Relaxed surfaces of N35Ga2Al33Au10 (P3m1)

Miller indices refer to the conventional cell with roughly a = 3.1 Å, c = 109.5 Å. A slab's termination, or an adsorbate's site, needn't be the most stable one. Unless it was free, the lattice is the bulk crystal's, which may come from another functional.

A (0001) slab (33 Al, 10 Au, 2 Ga and 35 N atoms), relaxed in r2SCAN with the first 75 atoms held:
80
Lattice="3.1042 0 0 -1.5521 2.6883 0 0 0 121.5256" pbc="T T F"
Au 0 0 11.466
Au 1.552 0.896 13.651
Au 0 1.792 15.835
Au 0 0 18.019
Au 1.552 0.896 20.209
Au 0 1.792 22.383
Au 0 0 24.561
N 0 0 26.702
Ga 0 1.792 27.317
N 0 1.792 29.298
Al 0 0 29.873
N 0 0 31.776
Al 0 1.792 32.364
N 0 1.792 34.265
Al 0 0 34.853
N 0 0 36.755
Al 0 1.792 37.343
N 0 1.792 39.244
Al 0 0 39.832
N 0 0 41.734
Al 0 1.792 42.322
N 0 1.792 44.223
Al 0 0 44.811
N 0 0 46.713
Al 0 1.792 47.3
N 0 1.792 49.202
Al 0 0 49.79
N 0 0 51.691
Al 0 1.792 52.279
N 0 1.792 54.181
Al 0 0 54.768
N 0 0 56.67
Al 0 1.792 57.258
N 0 1.792 59.159
Al 0 0 59.747
N 0 0 61.649
Al 0 1.792 62.236
N 0 1.792 64.138
Al 0 0 64.726
N 0 0 66.627
Al 0 1.792 67.215
N 0 1.792 69.116
Al 0 0 69.704
N 0 0 71.606
Al 0 1.792 72.193
N 0 1.792 74.095
Al 0 0 74.683
N 0 0 76.584
Al 0 1.792 77.172
N 0 1.792 79.074
Al 0 0 79.661
N 0 0 81.563
Al 0 1.792 82.151
N 0 1.792 84.052
Al 0 0 84.64
N 0 0 86.541
Al 0 1.792 87.129
N 0 1.792 89.031
Al 0 0 89.618
N 0 0 91.52
Al 0 1.792 92.108
N 0 1.792 94.009
Al 0 0 94.597
N 0 0 96.499
Al 0 1.792 97.087
N 0 1.792 98.988
Al 0 0 99.576
N 0 0 101.478
Al 0 1.792 102.065
N 0 1.792 103.967
Al 0 0 104.555
N 0 0 106.457
Al 0 1.792 107.045
N 0 1.792 108.947
Al 0 0 109.532
Au 1.552 0.896 7.104
Au 0 1.792 9.291
N 0 0 111.432
Ga 0 1.792 112.151
Au 1.552 0.896 114.262
